Relaxed point defects in La3VO7 (Pnma)

Each is one defect in a periodic cell, named by the atoms that it adds and removes. Nearby atoms may have rearranged, and its site needn't be the most stable one. Unless it was free, the lattice is the bulk crystal's, which may come from another functional.

Ca in place of one La atom (CaLa23O56V8, charge -1), loosely relaxed in r2SCAN:
88
Lattice="-7.6847 0 7.5075 -7.6847 0 -7.5075 0 -11.0774 0" pbc="T T T"
O -7.962 -1.437 -7.048
O -7.936 -4.099 -6.895
La -7.582 -8.255 -5.966
O -5.755 -6.781 -5.461
V -7.831 -2.812 -5.501
O -5.753 -9.724 -5.415
O -9.513 -2.749 -5.084
O -7.345 -1.338 -4.513
O -7.405 -4.053 -4.269
La -9.661 -5.201 -4.227
La -9.638 -0.327 -4.24
La -5.739 -5.836 -3.355
La -5.714 -10.743 -3.29
O -11.253 -9.636 -3.312
O -3.577 -9.59 -3.328
O -11.253 -6.989 -3.295
O -3.581 -6.965 -3.305
O -8.019 -9.686 -2.973
O -8.031 -6.907 -2.98
O -5.865 -8.283 -2.407
La -3.888 -2.743 -2.167
O -9.655 -4.226 -2.093
La -11.608 -2.77 -2.106
O -9.61 -1.321 -2.117
V -7.528 -8.292 -1.95
V -11.381 -8.317 -1.779
V -3.69 -8.311 -1.807
O -5.727 -4.234 -1.66
La -7.726 -2.793 -1.677
O -5.767 -1.313 -1.653
O -13.473 -4.215 -1.649
O -13.48 -1.311 -1.627
O -2.019 -8.309 -1.376
O -9.711 -8.316 -1.337
O -11.866 -9.717 -0.759
O -4.175 -9.705 -0.781
O -11.87 -6.957 -0.74
O -4.157 -6.944 -0.719
La -9.559 -10.757 -0.482
La -1.855 -10.747 -0.482
La -9.576 -5.879 -0.476
La -1.905 -5.883 -0.453
O -7.407 -9.627 -0.426
O -7.42 -7.003 -0.426
Ca -13.455 -5.264 0.361
O -7.951 -4.085 0.402
O -7.955 -1.468 0.403
La -5.81 -5.209 0.461
La -13.481 -0.359 0.522
La -5.814 -0.337 0.478
O -11.218 -4.189 0.714
O -11.219 -1.436 0.733
O -3.486 -4.17 0.784
O -3.5 -1.385 0.753
O -5.648 -2.778 1.329
O -13.374 -2.817 1.38
O -9.61 -9.758 1.641
O -1.884 -9.747 1.638
La -7.626 -8.308 1.636
O -1.899 -6.856 1.658
O -9.588 -6.838 1.656
V -11.705 -2.853 1.76
V -3.989 -2.764 1.806
V -7.835 -2.771 1.919
O -5.744 -9.763 2.107
La -11.485 -8.265 2.127
O -5.731 -6.852 2.106
La -3.773 -8.32 2.173
O -9.495 -2.78 2.384
O -7.337 -1.374 2.934
O -7.336 -4.167 2.95
La -9.613 -5.208 3.294
O -11.755 -4.055 3.304
O -4.119 -4.08 3.325
O -4.122 -1.462 3.307
O -11.804 -1.409 3.322
La -9.665 -0.334 3.27
La -5.72 -10.757 4.235
La -5.725 -5.85 4.252
O -8.003 -6.959 4.402
O -8.017 -9.713 4.489
O -5.856 -8.317 5.078
O -9.588 -4.234 5.437
O -9.586 -1.326 5.401
V -7.525 -8.298 5.522
La -7.72 -2.8 6.023
O -7.395 -9.63 7.041
O -7.448 -7.01 6.964

Ca in place of one La atom (CaLa23O56V8, charge +1), loosely relaxed in r2SCAN:
88
Lattice="-7.6847 0 7.5075 -7.6847 0 -7.5075 0 -11.0774 0" pbc="T T T"
O -7.891 -3.951 -6.751
O -5.787 -9.762 -5.44
La -7.69 -8.303 -5.361
O -5.836 -6.802 -5.396
V -7.751 -2.935 -5.299
O -9.46 -2.771 -4.976
O -7.27 -1.333 -4.631
La -9.59 -0.361 -4.279
La -9.719 -5.25 -4.213
O -7.388 -4.096 -4.076
O -3.619 -9.625 -3.374
O -3.608 -7.01 -3.391
La -5.715 -10.809 -3.278
O -11.259 -9.68 -3.34
O -11.269 -7.038 -3.323
O -8.005 -9.689 -3.167
La -5.695 -5.878 -3.241
O -8.04 -7.005 -3.136
O -5.885 -8.331 -2.456
La -11.532 -2.774 -2.168
O -9.673 -4.277 -2.067
La -3.905 -2.783 -2.1
O -9.618 -1.349 -2.124
V -7.545 -8.342 -1.969
V -3.782 -8.35 -1.879
V -11.396 -8.359 -1.801
O -5.761 -4.246 -1.588
La -7.758 -2.849 -1.581
O -13.382 -1.374 -1.619
O -5.827 -1.36 -1.646
O -2.129 -8.348 -1.459
O -13.433 -4.213 -1.486
O -9.72 -8.368 -1.376
O -11.895 -9.754 -0.774
O -4.263 -9.728 -0.824
O -4.185 -6.903 -0.821
O -11.879 -7.006 -0.744
O -7.446 -9.676 -0.57
O -7.433 -7.039 -0.564
La -9.615 -10.826 -0.466
La -1.9 -10.7 -0.529
La -1.875 -6.012 -0.526
La -9.626 -5.895 -0.447
O -0.231 -1.065 0.169
La -5.778 -5.219 0.495
O -7.949 -4.136 0.456
O -7.963 -1.504 0.49
La -5.808 -0.399 0.468
Ca -13.334 -5.197 0.58
La -13.407 -0.482 0.592
O -3.481 -1.44 0.706
O -11.145 -4.28 0.849
O -3.438 -4.22 0.826
O -11.155 -1.506 0.765
O -5.617 -2.812 1.336
O -13.319 -2.882 1.432
La -7.628 -8.354 1.48
O -9.591 -9.795 1.638
O -1.928 -9.762 1.621
O -1.904 -6.856 1.616
O -9.546 -6.89 1.66
V -11.643 -2.889 1.849
V -3.947 -2.791 1.783
V -7.827 -2.815 1.976
O -5.801 -9.819 2.08
La -11.527 -8.29 2.067
O -5.79 -6.925 2.073
La -3.827 -8.372 2.154
O -9.487 -2.831 2.459
O -7.313 -4.226 2.976
O -7.329 -1.449 3.025
La -9.636 -5.25 3.32
O -4.142 -4.122 3.35
O -11.802 -1.458 3.305
O -4.084 -1.492 3.265
La -9.664 -0.386 3.27
O -11.764 -4.087 3.376
La -5.68 -10.858 4.211
La -5.717 -5.878 4.173
O -8.111 -6.95 4.574
O -8.022 -9.976 4.821
O -5.901 -8.374 4.954
V -7.57 -8.379 5.418
O -9.672 -1.351 5.408
O -9.679 -4.275 5.515
La -7.799 -2.737 6.04
O -6.876 -5.178 6.128
O -7.553 -8.279 7.131

Ca in place of one La atom (CaLa23O56V8, charge +3), loosely relaxed in r2SCAN:
88
Lattice="-7.6847 0 7.5075 -7.6847 0 -7.5075 0 -11.0774 0" pbc="T T T"
O -7.966 -4.064 -7.055
O -7.911 -1.462 -7.147
O -6.885 -9.584 -6.673
V -7.831 -2.794 -5.582
O -6 -9.687 -5.545
O -5.85 -6.836 -5.385
Ca -7.896 -8.176 -5.167
O -9.495 -2.734 -5.138
O -7.298 -1.333 -4.645
O -7.352 -4.105 -4.486
La -9.6 -0.318 -4.254
La -9.639 -5.166 -4.239
O -3.679 -9.593 -3.542
O -3.589 -7.028 -3.441
O -11.267 -9.619 -3.266
La -5.727 -5.862 -3.281
La -5.74 -10.777 -3.239
O -11.228 -6.957 -3.228
O -8.033 -9.64 -3.117
O -8.05 -6.917 -3.047
O -5.887 -8.304 -2.473
La -11.578 -2.764 -2.222
O -9.634 -4.18 -2.122
La -3.886 -2.753 -2.058
O -9.614 -1.29 -2.109
V -7.529 -8.309 -1.96
V -3.708 -8.277 -1.932
V -11.391 -8.336 -1.771
O -13.463 -4.234 -1.681
O -5.796 -4.19 -1.67
La -7.766 -2.77 -1.567
O -13.405 -1.331 -1.63
O -5.819 -1.292 -1.641
O -2.047 -8.243 -1.486
O -9.717 -8.343 -1.338
O -4.148 -9.743 -0.964
O -4.221 -6.904 -0.908
O -11.872 -9.719 -0.704
O -11.879 -6.993 -0.655
La -9.592 -5.88 -0.564
La -9.571 -10.76 -0.466
La -1.822 -10.669 -0.458
O -7.402 -9.628 -0.547
O -7.412 -6.99 -0.521
La -1.98 -5.877 -0.423
La -13.536 -5.295 0.428
O -7.977 -4.091 0.435
La -5.821 -5.155 0.458
O -7.948 -1.449 0.539
La -13.354 -0.579 0.536
La -5.779 -0.287 0.474
O -3.53 -4.098 0.664
O -3.509 -1.353 0.68
O -11.153 -4.271 0.784
O -11.107 -1.454 0.867
O -13.286 -2.899 1.334
O -5.668 -2.714 1.331
La -7.615 -8.252 1.527
O -9.634 -6.863 1.558
O -9.56 -9.751 1.661
O -1.98 -9.729 1.656
O -1.955 -6.813 1.675
V -3.993 -2.717 1.745
V -11.62 -2.933 1.82
La -11.513 -8.232 1.933
O -5.694 -6.846 2.019
V -7.824 -2.736 1.989
O -5.814 -9.758 2.13
La -3.794 -8.297 2.231
O -9.498 -2.814 2.451
O -7.312 -4.184 2.959
O -7.384 -1.432 3.122
La -9.616 -5.238 3.221
O -4.113 -4.066 3.236
O -4.096 -1.437 3.246
La -9.761 -0.373 3.239
O -11.752 -4.046 3.334
O -11.864 -1.415 3.366
O -8.003 -7.135 4.041
La -5.677 -5.795 4.122
La -5.709 -10.738 4.276
O -5.837 -8.252 4.994
O -7.841 -9.868 5.308
V -7.519 -8.116 5.386
O -9.571 -4.281 5.387
O -9.66 -1.272 5.42
La -7.741 -2.749 5.806
O -7.459 -7.036 6.759

Ca in place of one La atom (CaLa23O56V8, atomic moments summing to 0.9 μB), loosely relaxed in r2SCAN:
88
Lattice="-7.6847 0 7.5075 -7.6847 0 -7.5075 0 -11.0774 0" pbc="T T T"
O -7.911 -4.14 -7.037
O -7.91 -1.399 -7.039
V -7.79 -2.764 -5.513
O -5.787 -9.782 -5.378
Ca -7.704 -8.307 -5.421
O -5.791 -6.836 -5.38
O -9.472 -2.764 -5.135
O -7.331 -4.129 -4.458
O -7.332 -1.402 -4.455
La -9.635 -5.2 -4.262
La -9.634 -0.33 -4.261
O -3.587 -9.607 -3.357
O -3.588 -7.011 -3.362
La -5.722 -10.734 -3.268
O -11.23 -9.64 -3.297
O -11.232 -6.981 -3.29
La -5.718 -5.877 -3.272
O -8.021 -9.661 -3.099
O -8.024 -6.951 -3.097
O -5.871 -8.306 -2.416
La -11.604 -2.77 -2.17
O -9.638 -4.222 -2.124
La -3.887 -2.772 -2.119
O -9.639 -1.312 -2.123
V -7.556 -8.306 -2.002
V -3.702 -8.303 -1.873
V -11.424 -8.304 -1.81
O -5.779 -4.21 -1.659
O -5.774 -1.328 -1.659
O -13.472 -4.257 -1.622
La -7.757 -2.764 -1.644
O -13.473 -1.288 -1.623
O -2.024 -8.302 -1.455
O -9.734 -8.308 -1.369
O -4.154 -9.701 -0.801
O -4.155 -6.903 -0.806
O -11.899 -9.686 -0.733
O -11.897 -6.935 -0.723
La -9.598 -10.755 -0.489
La -1.883 -10.666 -0.464
O -7.431 -9.633 -0.525
O -7.431 -6.981 -0.527
La -9.601 -5.858 -0.494
La -1.888 -5.938 -0.462
O -7.961 -4.078 0.415
O -7.961 -1.461 0.412
La -13.409 -5.202 0.538
La -5.796 -5.184 0.462
La -13.407 -0.334 0.533
La -5.804 -0.346 0.459
O -11.188 -4.151 0.748
O -3.491 -4.154 0.72
O -11.191 -1.38 0.747
O -3.492 -1.376 0.722
O -5.644 -2.765 1.307
O -13.337 -2.767 1.369
La -7.609 -8.31 1.487
O -9.581 -9.767 1.641
O -1.913 -9.765 1.646
O -9.58 -6.845 1.636
O -1.914 -6.847 1.65
V -11.66 -2.767 1.833
V -3.981 -2.763 1.767
V -7.847 -2.768 1.923
O -5.753 -9.762 2.05
O -5.752 -6.854 2.046
La -11.528 -8.304 2.071
La -3.77 -8.306 2.187
O -9.511 -2.767 2.402
O -7.335 -4.15 2.948
O -7.338 -1.384 2.95
La -9.621 -5.212 3.3
O -11.785 -4.079 3.297
O -4.103 -4.073 3.273
O -11.782 -1.462 3.294
O -4.104 -1.463 3.272
La -9.617 -0.323 3.3
La -5.708 -10.744 4.201
La -5.708 -5.871 4.196
O -8.022 -9.918 4.642
O -8.022 -6.704 4.62
O -5.865 -8.308 4.878
V -7.638 -8.306 5.379
O -9.637 -4.238 5.456
O -9.64 -1.298 5.459
La -7.755 -2.77 5.985
O -7.396 -9.032 7.225
O -7.397 -7.545 7.209

Ca in place of one La atom (CaLa23O56V8, charge +2, atomic moments summing to 0.9 μB), loosely relaxed in r2SCAN:
88
Lattice="-7.6847 0 7.5075 -7.6847 0 -7.5075 0 -11.0774 0" pbc="T T T"
O -7.889 -1.444 -7.174
O -7.96 -4.088 -7.046
O -6.896 -9.521 -6.703
O -6.112 -9.659 -5.602
V -7.82 -2.787 -5.592
O -5.864 -6.866 -5.383
O -9.486 -2.72 -5.152
Ca -7.932 -8.138 -5.122
O -7.289 -1.32 -4.649
O -7.354 -4.084 -4.469
La -9.633 -5.144 -4.244
La -9.59 -0.31 -4.246
O -3.701 -9.611 -3.534
O -3.583 -7 -3.437
O -11.262 -9.623 -3.258
La -5.729 -5.861 -3.291
La -5.736 -10.807 -3.247
O -11.231 -6.969 -3.221
O -8.023 -9.63 -3.127
O -8.056 -6.912 -3.036
O -5.878 -8.302 -2.472
La -11.564 -2.77 -2.207
O -9.629 -4.188 -2.117
La -3.892 -2.76 -2.101
O -9.592 -1.287 -2.112
V -7.514 -8.312 -1.948
V -3.708 -8.277 -1.933
V -11.386 -8.336 -1.768
O -13.449 -4.245 -1.67
O -5.783 -4.195 -1.664
O -5.804 -1.292 -1.651
La -7.763 -2.774 -1.554
O -13.4 -1.338 -1.617
O -2.042 -8.248 -1.501
O -9.717 -8.352 -1.327
O -4.15 -9.734 -0.944
O -4.213 -6.915 -0.891
O -11.891 -9.726 -0.692
O -11.876 -7.001 -0.646
La -9.578 -5.886 -0.57
La -9.586 -10.768 -0.451
La -1.852 -10.694 -0.461
O -7.396 -9.628 -0.546
O -7.402 -7.004 -0.512
La -1.984 -5.873 -0.418
La -13.526 -5.317 0.436
O -7.969 -4.093 0.44
La -5.811 -5.155 0.464
O -7.945 -1.444 0.534
La -13.346 -0.602 0.532
La -5.772 -0.287 0.467
O -3.525 -4.089 0.67
O -3.511 -1.343 0.688
O -11.153 -4.275 0.767
O -11.125 -1.483 0.787
O -13.296 -2.903 1.323
O -5.667 -2.71 1.346
La -7.61 -8.26 1.537
O -9.628 -6.855 1.563
O -9.551 -9.742 1.667
O -1.925 -9.723 1.651
O -1.974 -6.803 1.685
V -11.625 -2.934 1.802
V -3.991 -2.709 1.755
La -11.467 -8.213 1.987
O -5.687 -6.843 2.034
V -7.834 -2.734 1.988
O -5.81 -9.76 2.134
La -3.796 -8.301 2.228
O -9.512 -2.805 2.432
O -7.32 -4.175 2.974
O -7.395 -1.432 3.132
La -9.611 -5.22 3.224
O -4.101 -4.068 3.248
La -9.768 -0.364 3.246
O -11.758 -4.052 3.312
O -11.872 -1.41 3.313
O -4.093 -1.437 3.26
O -8.006 -7.147 4.029
La -5.669 -5.79 4.128
La -5.704 -10.753 4.268
O -5.842 -8.257 4.993
O -7.859 -9.873 5.292
V -7.525 -8.119 5.382
O -9.589 -4.291 5.386
O -9.676 -1.284 5.416
La -7.756 -2.767 5.838
O -7.456 -7.033 6.75
